Relaxed surfaces of CrVO4 (C2/m)

Miller indices refer to the conventional cell with roughly a = 9.8 Å, b = 8.8 Å, c = 6.8 Å, beta = 107.6°. A slab's termination, or an adsorbate's site, needn't be the most stable one. Unless it was free, the lattice is the bulk crystal's, which may come from another functional.

A (100) slab with H added as an adsorbate (Cr16HO64V16, net moment 1 μB), relaxed in r2SCAN+U with the first 28 atoms held:
97
Lattice="8.8463 0 0 0 13.6418 0 0 0 25.9825" pbc="T T F"
O 8.844 6.759 6.198
O 0.001 13.581 6.198
O 8.843 3.011 6.425
O 0 9.832 6.427
Cr 8.844 4.912 6.814
Cr 0.001 11.734 6.814
V 0.002 1.406 7.147
V 0.001 8.226 7.147
O 1.335 5.077 8.03
O 7.521 5.083 8.046
O 1.337 11.903 8.032
O 7.523 11.902 8.044
O 1.406 1.299 8.1
O 7.449 1.293 8.104
O 1.404 8.115 8.1
O 7.447 8.116 8.103
O 2.977 3.316 9.188
O 5.867 3.312 9.164
O 2.974 10.134 9.179
O 5.867 10.134 9.166
Cr 2.671 1.462 9.46
Cr 6.173 1.462 9.453
V 2.188 4.804 9.469
V 6.647 4.801 9.47
Cr 2.67 8.282 9.458
Cr 6.173 8.283 9.454
V 2.192 11.624 9.469
V 6.65 11.621 9.469
O 5.736 6.348 9.712
O 3.077 6.361 9.723
O 3.09 13.183 9.713
O 5.768 13.188 9.716
O 4.424 1.569 10.594
O 4.427 8.368 10.588
O 7.466 1.668 10.741
O 1.407 1.593 10.79
O 1.259 4.594 10.835
O 7.447 8.331 10.783
O 1.387 8.47 10.757
O 1.263 11.437 10.833
O 7.572 11.393 10.83
O 7.56 4.638 10.858
Cr 4.409 6.447 11.179
O 4.439 11.368 11.239
Cr 4.425 13.249 11.186
O 4.392 4.546 11.251
V 8.836 1.417 11.659
V 0.011 8.239 11.664
V 4.422 2.969 11.816
V 4.452 9.786 11.839
O 8.766 13.489 12.219
Cr 0 4.765 12.291
O 0.135 6.68 12.323
Cr 8.834 11.595 12.293
O 3.071 6.648 12.636
O 5.718 13.45 12.627
O 3.042 2.754 12.733
O 5.835 2.79 12.69
O 5.664 6.599 12.683
O 3.115 9.557 12.749
O 5.871 9.569 12.724
O 3.177 13.427 12.669
O 8.833 2.822 12.888
O 8.833 9.633 12.875
O 1.313 11.718 13.748
O 1.367 4.798 13.77
O 7.518 4.855 13.774
O 7.505 11.666 13.761
Cr 1.743 2.851 14.032
Cr 7.085 2.907 14.032
V 2.176 6.342 13.988
V 6.606 6.378 14.033
V 2.246 13.205 14.029
V 6.618 13.225 14.004
Cr 7.127 9.748 14.061
Cr 1.635 9.784 14.145
O 1.407 1.037 14.291
O 7.391 1.079 14.342
O 7.486 7.839 14.335
H 0.239 7.732 14.509
O 1.236 7.832 14.554
O 2.974 3.043 15.408
O 5.783 3.1 15.354
O 3.12 6.119 15.351
O 3.056 9.874 15.447
O 5.862 9.852 15.438
O 5.72 12.928 15.407
O 5.769 6.114 15.477
O 3.062 12.941 15.497
V 4.402 2.962 16.337
V 4.441 9.773 16.375
Cr 4.4 6.288 16.661
Cr 4.431 13.086 16.679
O 4.442 1.37 17.062
O 4.412 8.13 17.096
O 4.387 4.439 17.275
O 4.455 11.268 17.303

A (100) slab with H added as an adsorbate (Cr16HO64V16, net moment 1 μB), relaxed in r2SCAN+U with the first 28 atoms held:
97
Lattice="8.8463 0 0 0 13.6418 0 0 0 25.9825" pbc="T T F"
O 8.844 6.759 6.198
O 0.001 13.581 6.198
O 8.843 3.011 6.425
O 0 9.832 6.427
Cr 8.844 4.912 6.814
Cr 0.001 11.734 6.814
V 0.002 1.406 7.147
V 0.001 8.226 7.147
O 1.335 5.077 8.03
O 7.521 5.083 8.046
O 1.337 11.903 8.032
O 7.523 11.902 8.044
O 1.406 1.299 8.1
O 7.449 1.293 8.104
O 1.404 8.115 8.1
O 7.447 8.116 8.103
O 2.977 3.316 9.188
O 5.867 3.312 9.164
O 2.974 10.134 9.179
O 5.867 10.134 9.166
Cr 2.671 1.462 9.46
Cr 6.173 1.462 9.453
V 2.188 4.804 9.469
V 6.647 4.801 9.47
Cr 2.67 8.282 9.458
Cr 6.173 8.283 9.454
V 2.192 11.624 9.469
V 6.65 11.621 9.469
O 3.088 6.357 9.714
O 5.755 6.362 9.709
O 3.091 13.182 9.716
O 5.755 13.181 9.714
O 4.426 1.561 10.594
O 4.421 8.383 10.605
O 1.382 1.607 10.763
O 7.436 1.602 10.78
O 1.262 4.611 10.834
O 7.562 4.597 10.843
O 1.397 8.43 10.78
O 7.452 8.439 10.77
O 1.263 11.426 10.834
O 7.563 11.422 10.844
O 4.442 4.54 11.233
Cr 4.425 6.441 11.177
O 4.422 11.359 11.235
Cr 4.424 13.254 11.179
V 8.839 1.407 11.665
V 8.843 8.248 11.676
V 4.421 2.971 11.809
V 4.422 9.792 11.836
Cr 8.839 4.775 12.293
O 8.833 6.676 12.268
Cr 8.839 11.58 12.307
O 0.002 13.484 12.256
O 3.15 6.6 12.637
O 5.704 6.616 12.628
O 3.142 13.433 12.636
O 3.011 2.78 12.686
O 5.799 2.761 12.731
O 3.037 9.608 12.75
O 5.814 9.607 12.738
O 5.682 13.424 12.668
O 0 2.82 12.878
O 8.839 9.642 12.895
O 1.321 4.839 13.755
O 7.514 4.837 13.757
O 1.327 11.679 13.769
O 7.511 11.68 13.783
Cr 1.745 2.931 14.007
Cr 7.104 2.929 14.014
V 2.219 6.399 14
V 6.62 6.402 13.998
V 2.222 13.224 14.002
V 6.626 13.231 14.02
Cr 7.087 9.749 14.075
Cr 1.751 9.75 14.078
O 1.459 1.077 14.326
O 7.415 1.077 14.302
O 1.454 7.883 14.321
O 7.384 7.884 14.337
O 3.037 3.112 15.352
O 5.855 3.1 15.398
O 3.075 6.078 15.429
O 5.739 6.076 15.41
O 3.103 12.908 15.431
O 2.88 9.932 15.533
O 5.913 9.906 15.503
O 5.785 12.977 15.486
V 4.429 3.025 16.311
V 4.405 9.706 16.316
Cr 4.415 6.255 16.633
Cr 4.411 13.276 16.618
O 4.415 8.089 17.025
O 4.403 1.426 17.082
O 4.419 4.429 17.307
O 4.417 11.371 17.388
H 5.044 11.287 18.117

A (100) slab with H added as an adsorbate (Cr16HO64V16, net moment 1 μB), relaxed in r2SCAN+U with the first 28 atoms held:
97
Lattice="8.8463 0 0 0 13.6418 0 0 0 25.9825" pbc="T T F"
O 8.844 6.759 6.198
O 0.001 13.581 6.198
O 8.843 3.011 6.425
O 0 9.832 6.427
Cr 8.844 4.912 6.814
Cr 0.001 11.734 6.814
V 0.002 1.406 7.147
V 0.001 8.226 7.147
O 1.335 5.077 8.03
O 7.521 5.083 8.046
O 1.337 11.903 8.032
O 7.523 11.902 8.044
O 1.406 1.299 8.1
O 7.449 1.293 8.104
O 1.404 8.115 8.1
O 7.447 8.116 8.103
O 2.977 3.316 9.188
O 5.867 3.312 9.164
O 2.974 10.134 9.179
O 5.867 10.134 9.166
Cr 2.671 1.462 9.46
Cr 6.173 1.462 9.453
V 2.188 4.804 9.469
V 6.647 4.801 9.47
Cr 2.67 8.282 9.458
Cr 6.173 8.283 9.454
V 2.192 11.624 9.469
V 6.65 11.621 9.469
O 3.087 6.354 9.722
O 5.755 6.359 9.715
O 3.088 13.184 9.723
O 5.758 13.187 9.716
O 4.424 1.565 10.596
O 4.425 8.375 10.601
O 1.396 1.608 10.774
O 7.447 1.628 10.765
O 1.262 4.604 10.836
O 7.561 4.591 10.844
O 1.4 8.42 10.781
O 7.457 8.446 10.759
O 1.263 11.43 10.834
O 7.569 11.423 10.84
O 4.442 4.537 11.243
Cr 4.425 6.445 11.183
O 4.438 11.37 11.23
Cr 4.427 13.248 11.184
V 8.84 1.418 11.657
V 8.842 8.234 11.664
V 4.423 2.968 11.812
V 4.435 9.793 11.848
O 8.813 6.662 12.242
O 8.822 13.497 12.245
Cr 8.837 4.769 12.294
Cr 8.841 11.599 12.294
O 5.709 6.611 12.64
O 3.021 2.773 12.703
O 5.809 2.751 12.724
O 3.166 6.587 12.668
O 3.173 13.428 12.688
O 5.699 13.434 12.665
O 3.066 9.605 12.752
O 5.814 9.598 12.763
O 8.839 2.816 12.888
O 8.834 9.65 12.88
O 1.324 4.832 13.761
O 7.512 4.83 13.766
O 1.32 11.704 13.768
O 7.526 11.694 13.774
Cr 1.74 2.925 14.007
Cr 7.1 2.923 14.017
V 2.225 6.389 14.024
V 6.622 6.399 14.01
V 2.222 13.221 14.03
V 6.622 13.218 14.023
Cr 1.641 9.736 14.08
Cr 7.185 9.743 14.074
O 1.44 1.072 14.311
O 7.386 1.071 14.349
O 1.41 7.836 14.311
O 7.411 7.858 14.348
O 3.023 3.09 15.375
O 5.826 3.104 15.386
O 5.743 6.087 15.441
O 3.053 6.102 15.496
O 3.024 9.841 15.466
O 5.842 9.907 15.473
O 3.043 12.943 15.522
O 5.756 12.893 15.476
V 4.422 3.007 16.317
V 4.433 9.69 16.336
Cr 4.426 13.258 16.626
Cr 4.421 6.225 16.657
O 4.435 1.401 17.082
O 4.443 8.127 17.056
O 4.417 4.421 17.317
O 4.386 11.276 17.446
H 3.636 11.216 18.052

A (100) slab with H added as an adsorbate (Cr16HO64V16, net moment 1 μB), relaxed in r2SCAN+U with the first 28 atoms held:
97
Lattice="8.8463 0 0 0 13.6418 0 0 0 25.9825" pbc="T T F"
O 8.844 6.759 6.198
O 0.001 13.581 6.198
O 8.843 3.011 6.425
O 0 9.832 6.427
Cr 8.844 4.912 6.814
Cr 0.001 11.734 6.814
V 0.002 1.406 7.147
V 0.001 8.226 7.147
O 1.335 5.077 8.03
O 7.521 5.083 8.046
O 1.337 11.903 8.032
O 7.523 11.902 8.044
O 1.406 1.299 8.1
O 7.449 1.293 8.104
O 1.404 8.115 8.1
O 7.447 8.116 8.103
O 2.977 3.316 9.188
O 5.867 3.312 9.164
O 2.974 10.134 9.179
O 5.867 10.134 9.166
Cr 2.671 1.462 9.46
Cr 6.173 1.462 9.453
V 2.188 4.804 9.469
V 6.647 4.801 9.47
Cr 2.67 8.282 9.458
Cr 6.173 8.283 9.454
V 2.192 11.624 9.469
V 6.65 11.621 9.469
O 3.079 6.362 9.726
O 5.744 6.359 9.701
O 3.088 13.182 9.714
O 5.754 13.179 9.715
O 4.422 1.561 10.609
O 4.422 8.382 10.594
O 1.389 1.627 10.766
O 7.442 1.587 10.78
O 1.257 4.609 10.833
O 7.559 4.602 10.846
O 1.399 8.435 10.776
O 7.454 8.426 10.766
O 1.267 11.42 10.834
O 7.566 11.427 10.843
O 4.415 4.537 11.243
Cr 4.429 6.434 11.177
O 4.414 11.358 11.234
Cr 4.419 13.26 11.183
V 0 1.414 11.669
V 0.001 8.238 11.666
V 4.426 2.97 11.842
V 4.423 9.79 11.815
Cr 8.831 4.769 12.299
O 0.015 6.673 12.264
Cr 0 11.591 12.302
O 0.045 13.49 12.265
O 5.748 6.627 12.577
O 3.118 13.439 12.618
O 5.825 2.788 12.723
O 3.195 6.6 12.704
O 3.032 9.586 12.72
O 5.822 9.594 12.707
O 5.665 13.406 12.672
O 3.053 2.775 12.783
O 0.02 2.818 12.881
O 0.002 9.638 12.889
O 1.322 4.859 13.758
O 7.511 4.857 13.773
O 1.33 11.661 13.769
O 7.514 11.66 13.765
Cr 1.703 2.929 14.031
V 2.22 6.401 14.027
V 6.616 6.411 13.981
Cr 7.094 9.742 14.027
Cr 1.752 9.753 14.029
V 2.228 13.227 14.004
V 6.611 13.212 14.028
Cr 7.105 2.92 14.079
O 7.415 1.042 14.284
O 1.469 7.891 14.337
O 7.4 7.893 14.329
O 1.489 1.083 14.38
O 5.659 6.127 15.345
O 3.007 9.92 15.392
O 5.816 9.916 15.373
O 3.14 12.9 15.391
O 5.973 3.054 15.527
O 2.86 3.323 15.54
O 3.007 6.014 15.519
O 5.794 12.942 15.495
H 2.812 4.305 15.636
V 4.418 9.802 16.333
V 4.528 2.964 16.459
Cr 4.423 6.307 16.666
Cr 4.421 13.074 16.668
O 4.358 1.325 17.055
O 4.416 8.205 17.056
O 4.475 4.506 17.32
O 4.42 11.25 17.305

A (100) slab with H added as an adsorbate (Cr16HO64V16, net moment 1 μB), relaxed in r2SCAN+U with the first 28 atoms held:
97
Lattice="8.8463 0 0 0 13.6418 0 0 0 25.9825" pbc="T T F"
O 8.844 6.759 6.198
O 0.001 13.581 6.198
O 8.843 3.011 6.425
O 0 9.832 6.427
Cr 8.844 4.912 6.814
Cr 0.001 11.734 6.814
V 0.002 1.406 7.147
V 0.001 8.226 7.147
O 1.335 5.077 8.03
O 7.521 5.083 8.046
O 1.337 11.903 8.032
O 7.523 11.902 8.044
O 1.406 1.299 8.1
O 7.449 1.293 8.104
O 1.404 8.115 8.1
O 7.447 8.116 8.103
O 2.977 3.316 9.188
O 5.867 3.312 9.164
O 2.974 10.134 9.179
O 5.867 10.134 9.166
Cr 2.671 1.462 9.46
Cr 6.173 1.462 9.453
V 2.188 4.804 9.469
V 6.647 4.801 9.47
Cr 2.67 8.282 9.458
Cr 6.173 8.283 9.454
V 2.192 11.624 9.469
V 6.65 11.621 9.469
O 3.093 6.355 9.718
O 5.758 6.364 9.717
O 3.087 13.183 9.71
O 5.753 13.182 9.704
O 4.425 1.562 10.591
O 4.421 8.382 10.608
O 1.378 1.614 10.761
O 7.438 1.596 10.784
O 1.263 4.621 10.838
O 7.563 4.592 10.843
O 1.405 8.406 10.79
O 7.456 8.459 10.758
O 1.265 11.417 10.833
O 7.564 11.426 10.842
O 4.452 4.542 11.228
Cr 4.428 6.441 11.181
O 4.424 11.357 11.235
Cr 4.423 13.254 11.17
V 8.841 1.406 11.671
V 8.839 8.246 11.672
V 4.423 2.973 11.806
V 4.421 9.792 11.837
Cr 8.837 4.779 12.298
O 8.783 6.676 12.265
Cr 8.842 11.574 12.303
O 0.018 13.478 12.252
O 3.13 13.437 12.608
O 5.694 13.43 12.63
O 3.01 2.794 12.68
O 5.798 2.766 12.731
O 3.175 6.587 12.673
O 5.704 6.613 12.65
O 3.03 9.609 12.745
O 5.812 9.602 12.743
O 0.002 2.832 12.876
O 8.825 9.636 12.891
O 7.516 4.838 13.771
O 1.33 4.855 13.769
O 1.329 11.664 13.768
O 7.509 11.673 13.765
Cr 1.746 2.926 14.006
Cr 7.104 2.917 14.018
V 2.229 6.402 14.025
V 6.624 6.398 14.014
V 2.21 13.232 13.976
V 6.624 13.23 13.993
Cr 1.744 9.743 14.07
Cr 7.085 9.756 14.076
O 1.442 1.088 14.303
O 7.422 1.075 14.286
O 1.42 7.868 14.276
O 7.371 7.884 14.37
O 3.043 3.089 15.348
O 5.852 3.06 15.404
O 5.755 6.055 15.448
O 3.102 12.943 15.382
O 5.754 12.972 15.421
O 3.047 6.174 15.514
O 2.873 9.834 15.538
O 5.938 9.957 15.516
V 4.426 2.937 16.315
V 4.411 9.918 16.325
Cr 4.409 13.134 16.631
Cr 4.427 6.106 16.662
O 4.397 1.387 17.069
O 4.596 8.113 17.159
O 4.408 4.379 17.336
O 4.389 11.385 17.296
H 5.463 8.178 17.583

A (100) slab with H added as an adsorbate (Cr16HO64V16, net moment 1 μB), relaxed in r2SCAN+U with the first 28 atoms held:
97
Lattice="8.8463 0 0 0 13.6418 0 0 0 25.9825" pbc="T T F"
O 8.844 6.759 6.198
O 0.001 13.581 6.198
O 8.843 3.011 6.425
O 0 9.832 6.427
Cr 8.844 4.912 6.814
Cr 0.001 11.734 6.814
V 0.002 1.406 7.147
V 0.001 8.226 7.147
O 1.335 5.077 8.03
O 7.521 5.083 8.046
O 1.337 11.903 8.032
O 7.523 11.902 8.044
O 1.406 1.299 8.1
O 7.449 1.293 8.104
O 1.404 8.115 8.1
O 7.447 8.116 8.103
O 2.977 3.316 9.188
O 5.867 3.312 9.164
O 2.974 10.134 9.179
O 5.867 10.134 9.166
Cr 2.671 1.462 9.46
Cr 6.173 1.462 9.453
V 2.188 4.804 9.469
V 6.647 4.801 9.47
Cr 2.67 8.282 9.458
Cr 6.173 8.283 9.454
V 2.192 11.624 9.469
V 6.65 11.621 9.469
O 3.088 6.358 9.721
O 5.754 6.362 9.714
O 3.088 13.182 9.712
O 5.755 13.183 9.704
O 4.424 1.562 10.591
O 4.423 8.382 10.607
O 1.389 1.601 10.773
O 7.448 1.612 10.772
O 1.262 4.61 10.836
O 7.561 4.601 10.845
O 1.394 8.431 10.775
O 7.444 8.441 10.774
O 1.265 11.425 10.833
O 7.564 11.418 10.841
O 4.441 4.542 11.228
Cr 4.425 6.441 11.181
O 4.429 11.358 11.234
Cr 4.426 13.255 11.171
V 8.84 1.407 11.67
V 8.841 8.246 11.671
V 4.422 2.973 11.806
V 4.423 9.793 11.835
Cr 8.838 4.779 12.298
O 8.834 6.675 12.257
Cr 8.841 11.575 12.303
O 8.833 13.479 12.251
O 3.152 13.432 12.629
O 5.715 13.436 12.612
O 3.018 2.79 12.694
O 5.806 2.77 12.72
O 3.164 6.592 12.667
O 5.693 6.606 12.655
O 3.03 9.607 12.736
O 5.809 9.602 12.748
O 8.84 2.832 12.877
O 8.844 9.637 12.894
O 1.325 4.849 13.771
O 7.509 4.846 13.773
O 1.333 11.671 13.761
O 7.512 11.668 13.77
Cr 1.741 2.923 14.008
Cr 7.099 2.921 14.017
V 2.227 6.398 14.024
V 6.616 6.402 14.02
V 2.216 13.23 13.987
V 6.628 13.231 13.984
Cr 7.092 9.75 14.074
Cr 1.751 9.751 14.065
O 1.43 1.082 14.284
O 7.411 1.08 14.304
O 1.448 7.876 14.313
O 7.398 7.875 14.325
O 3.023 3.072 15.367
O 5.832 3.076 15.388
O 3.079 12.961 15.417
O 5.734 12.954 15.392
O 3.062 6.117 15.492
O 5.757 6.119 15.473
O 2.896 9.896 15.513
O 5.953 9.898 15.525
V 4.421 2.938 16.317
V 4.422 9.904 16.329
Cr 4.418 13.128 16.634
Cr 4.418 6.116 16.674
O 4.419 1.389 17.072
O 4.426 8.129 17.22
O 4.414 4.387 17.336
O 4.415 11.377 17.299
H 4.341 8.234 18.175

A (100) slab with H added as an adsorbate (Cr16HO64V16, net moment 1 μB), relaxed in r2SCAN+U with the first 28 atoms held:
97
Lattice="8.8463 0 0 0 13.6418 0 0 0 25.9825" pbc="T T F"
O 8.844 6.759 6.198
O 0.001 13.581 6.198
O 8.843 3.011 6.425
O 0 9.832 6.427
Cr 8.844 4.912 6.814
Cr 0.001 11.734 6.814
V 0.002 1.406 7.147
V 0.001 8.226 7.147
O 1.335 5.077 8.03
O 7.521 5.083 8.046
O 1.337 11.903 8.032
O 7.523 11.902 8.044
O 1.406 1.299 8.1
O 7.449 1.293 8.104
O 1.404 8.115 8.1
O 7.447 8.116 8.103
O 2.977 3.316 9.188
O 5.867 3.312 9.164
O 2.974 10.134 9.179
O 5.867 10.134 9.166
Cr 2.671 1.462 9.46
Cr 6.173 1.462 9.453
V 2.188 4.804 9.469
V 6.647 4.801 9.47
Cr 2.67 8.282 9.458
Cr 6.173 8.283 9.454
V 2.192 11.624 9.469
V 6.65 11.621 9.469
O 3.086 6.359 9.714
O 5.752 6.361 9.709
O 3.091 13.177 9.722
O 5.752 13.173 9.717
O 4.43 1.554 10.594
O 4.418 8.388 10.604
O 1.389 1.6 10.772
O 7.445 1.619 10.77
O 1.262 4.611 10.836
O 7.565 4.615 10.846
O 1.386 8.442 10.755
O 7.432 8.449 10.775
O 1.263 11.429 10.836
O 7.56 11.417 10.848
Cr 4.407 6.44 11.197
Cr 4.424 13.252 11.187
O 4.435 4.541 11.252
O 4.406 11.344 11.273
V 8.838 1.418 11.668
V 8.84 8.249 11.651
V 4.433 2.966 11.815
V 4.407 9.771 11.843
Cr 0.014 4.781 12.313
O 8.841 6.696 12.271
Cr 8.837 11.595 12.296
O 8.823 13.492 12.258
O 3.099 6.627 12.595
O 5.723 6.635 12.632
O 5.707 13.425 12.642
O 3.032 2.753 12.696
O 5.818 2.769 12.732
O 3.003 9.541 12.733
O 5.801 9.563 12.745
O 3.159 13.437 12.655
O 8.842 2.823 12.885
O 0.003 9.645 12.892
O 1.351 4.798 13.756
O 7.505 4.858 13.788
O 1.333 11.681 13.763
O 7.51 11.654 13.772
Cr 1.763 2.929 14.017
Cr 7.105 2.92 14.038
V 6.608 6.401 14.015
Cr 7.094 9.746 14.04
Cr 1.746 9.807 14.048
V 2.241 13.238 14.027
V 6.622 13.225 14.014
V 2.32 6.341 14.077
O 1.447 1.066 14.325
O 7.404 1.068 14.324
O 7.471 7.877 14.37
H 0.346 7.799 14.459
O 1.322 7.935 14.459
O 3.067 3.096 15.354
O 5.868 3.091 15.413
O 5.645 6.145 15.375
O 3.041 9.926 15.378
O 5.853 9.909 15.41
O 5.747 12.94 15.436
O 3.092 12.943 15.464
O 2.946 6.136 15.683
V 4.444 2.979 16.341
V 4.436 9.808 16.352
Cr 4.406 6.292 16.72
Cr 4.432 13.119 16.677
O 4.431 1.369 17.061
O 4.433 8.218 17.081
O 4.448 4.429 17.304
O 4.434 11.272 17.301

A (100) slab with H added as an adsorbate (Cr16HO64V16, net moment 1 μB), relaxed in r2SCAN+U with the first 28 atoms held:
97
Lattice="8.8463 0 0 0 13.6418 0 0 0 25.9825" pbc="T T F"
O 8.844 6.759 6.198
O 0.001 13.581 6.198
O 8.843 3.011 6.425
O 0 9.832 6.427
Cr 8.844 4.912 6.814
Cr 0.001 11.734 6.814
V 0.002 1.406 7.147
V 0.001 8.226 7.147
O 1.335 5.077 8.03
O 7.521 5.083 8.046
O 1.337 11.903 8.032
O 7.523 11.902 8.044
O 1.406 1.299 8.1
O 7.449 1.293 8.104
O 1.404 8.115 8.1
O 7.447 8.116 8.103
O 2.977 3.316 9.188
O 5.867 3.312 9.164
O 2.974 10.134 9.179
O 5.867 10.134 9.166
Cr 2.671 1.462 9.46
Cr 6.173 1.462 9.453
V 2.188 4.804 9.469
V 6.647 4.801 9.47
Cr 2.67 8.282 9.458
Cr 6.173 8.283 9.454
V 2.192 11.624 9.469
V 6.65 11.621 9.469
O 3.077 6.367 9.727
O 5.747 6.361 9.709
O 3.088 13.179 9.719
O 5.755 13.176 9.721
O 4.415 1.554 10.607
O 4.423 8.386 10.596
O 1.388 1.631 10.76
O 7.44 1.584 10.778
O 1.254 4.61 10.83
O 7.561 4.606 10.845
O 1.397 8.449 10.768
O 7.447 8.436 10.769
O 1.268 11.415 10.836
O 7.568 11.42 10.844
O 4.393 4.549 11.24
Cr 4.425 6.428 11.181
O 4.414 11.355 11.244
Cr 4.42 13.265 11.188
V -0.001 1.403 11.657
V 0 8.248 11.658
V 4.42 9.787 11.818
V 4.409 2.971 11.857
O 0.017 6.686 12.25
O 0.047 13.478 12.243
Cr 8.835 4.787 12.286
Cr 0.002 11.586 12.302
O 5.723 6.621 12.617
O 3.12 13.431 12.631
O 5.795 2.788 12.725
O 3.188 6.612 12.711
O 3.024 9.577 12.72
O 5.815 9.588 12.718
O 5.662 13.403 12.689
O 3.061 2.771 12.827
O 0.008 2.828 12.861
O 0.006 9.633 12.898
O 1.319 4.882 13.755
O 7.529 4.882 13.765
O 1.334 11.65 13.775
O 7.514 11.653 13.768
Cr 1.618 2.916 14.047
V 2.229 6.393 14.039
V 6.62 6.405 13.999
Cr 1.751 9.747 14.029
Cr 7.096 9.74 14.024
V 2.229 13.221 14.016
V 6.614 13.21 14.042
Cr 7.215 2.914 14.078
O 7.448 1.01 14.289
O 7.402 7.891 14.33
O 1.451 1.047 14.372
O 1.481 7.883 14.366
O 5.809 3.029 15.43
O 5.715 6.107 15.414
O 3.026 9.915 15.387
O 5.819 9.905 15.388
O 3.136 12.919 15.424
O 2.866 3.32 15.549
O 3.036 5.972 15.535
O 5.812 12.958 15.534
H 2.826 4.313 15.603
V 4.422 9.792 16.334
V 4.487 2.965 16.426
Cr 4.44 6.308 16.675
Cr 4.428 13.066 16.685
O 4.409 8.168 17.048
O 4.362 1.376 17.084
O 4.498 4.419 17.348
O 4.421 11.244 17.306

A (100) slab with H added as an adsorbate (Cr16HO64V16, net moment 1 μB), relaxed in r2SCAN+U with the first 28 atoms held:
97
Lattice="8.8463 0 0 0 13.6418 0 0 0 25.9825" pbc="T T F"
O 8.844 6.759 6.198
O 0.001 13.581 6.198
O 8.843 3.011 6.425
O 0 9.832 6.427
Cr 8.844 4.912 6.814
Cr 0.001 11.734 6.814
V 0.002 1.406 7.147
V 0.001 8.226 7.147
O 1.335 5.077 8.03
O 7.521 5.083 8.046
O 1.337 11.903 8.032
O 7.523 11.902 8.044
O 1.406 1.299 8.1
O 7.449 1.293 8.104
O 1.404 8.115 8.1
O 7.447 8.116 8.103
O 2.977 3.316 9.188
O 5.867 3.312 9.164
O 2.974 10.134 9.179
O 5.867 10.134 9.166
Cr 2.671 1.462 9.46
Cr 6.173 1.462 9.453
V 2.188 4.804 9.469
V 6.647 4.801 9.47
Cr 2.67 8.282 9.458
Cr 6.173 8.283 9.454
V 2.192 11.624 9.469
V 6.65 11.621 9.469
O 3.083 6.358 9.722
O 5.751 6.363 9.702
O 3.09 13.177 9.72
O 5.753 13.173 9.718
O 4.432 1.554 10.592
O 4.418 8.389 10.602
O 1.383 1.607 10.765
O 7.439 1.612 10.777
O 1.262 4.611 10.836
O 7.565 4.613 10.845
O 1.392 8.437 10.764
O 7.446 8.451 10.764
O 1.263 11.427 10.835
O 7.56 11.419 10.847
O 4.451 4.542 11.248
Cr 4.416 6.441 11.196
Cr 4.422 13.253 11.186
O 4.405 11.345 11.27
V 8.839 1.419 11.668
V 8.843 8.249 11.653
V 4.439 2.967 11.812
V 4.406 9.774 11.84
Cr 0.008 4.782 12.314
O 8.832 6.695 12.276
Cr 8.837 11.597 12.296
O 8.84 13.492 12.256
O 5.774 6.652 12.585
O 3.145 13.444 12.639
O 3.032 2.757 12.682
O 5.815 2.765 12.741
O 3.169 6.601 12.659
O 3.004 9.55 12.733
O 5.803 9.564 12.738
O 5.693 13.421 12.654
O 0 2.826 12.883
O 8.843 9.646 12.893
O 1.348 4.808 13.759
O 7.5 4.858 13.789
O 1.332 11.681 13.762
O 7.508 11.659 13.77
Cr 1.772 2.939 14.011
Cr 7.112 2.918 14.038
V 6.607 6.408 13.995
Cr 1.739 9.806 14.04
Cr 7.088 9.751 14.04
V 2.237 13.245 14.017
V 6.618 13.226 14.02
V 2.323 6.333 14.107
O 1.452 1.074 14.331
O 7.413 1.065 14.309
O 1.312 7.929 14.441
O 7.46 7.881 14.39
H 0.335 7.792 14.46
O 3.093 3.114 15.333
O 5.582 6.145 15.307
O 5.891 3.084 15.427
O 3.023 9.921 15.38
O 5.835 9.927 15.398
O 3.108 12.943 15.439
O 5.763 12.952 15.456
O 2.88 6.128 15.744
V 4.455 2.985 16.336
V 4.424 9.813 16.346
Cr 4.39 6.297 16.7
Cr 4.426 13.125 16.675
O 4.42 1.375 17.057
O 4.433 8.219 17.069
O 4.461 4.439 17.293
O 4.421 11.274 17.297
